Relaxed point defects in TeAs15Y12Tb4 (Im-3m)

Each is one defect in a periodic cell, named by the atoms that it adds and removes. Nearby atoms may have rearranged, and its site needn't be the most stable one. Unless it was free, the lattice is the bulk crystal's, which may come from another functional.

One interstitial H atom (As15HTb4TeY12), relaxed in r2SCAN+rVV10 with the lattice free:
33
Lattice="5.8341 5.8344 -5.8344 5.8348 5.8323 5.833 5.8348 -5.833 -5.8323" pbc="T T T"
Y 11.65 0.03 -8.654
Tb 14.541 2.929 -8.729
As 11.625 -0.035 -5.854
As 8.736 2.947 -5.857
As 8.636 -2.834 -5.759
Y 8.707 0.027 -5.825
Y 11.653 2.884 -5.82
Y 14.485 5.814 -5.822
As 11.729 5.734 -5.743
Y 11.608 -0.027 -3.053
As 5.886 3.005 -3.014
As 8.736 5.849 -2.955
As 5.788 -2.891 -2.904
As 8.699 0.014 -2.904
Tb 8.753 2.931 -2.94
As 11.668 2.891 -2.899
Y 11.653 5.811 -2.893
As 14.575 5.802 -2.909
Tb 14.541 8.72 -2.937
Y 5.726 0.085 -2.834
Tb 2.967 2.835 -2.843
H 4.384 1.441 -1.449
Y 3.091 0.092 -0.1
Y 5.726 2.826 -0.093
Te 0.02 0.013 -0.021
As 8.699 2.896 -0.022
Y 11.608 3.044 0.018
Y 8.707 5.816 -0.036
As 11.625 5.846 0.026
Y 11.65 8.646 -0.038
As 8.74 8.733 0.022
As 8.636 5.751 2.826
As 5.788 2.895 2.883
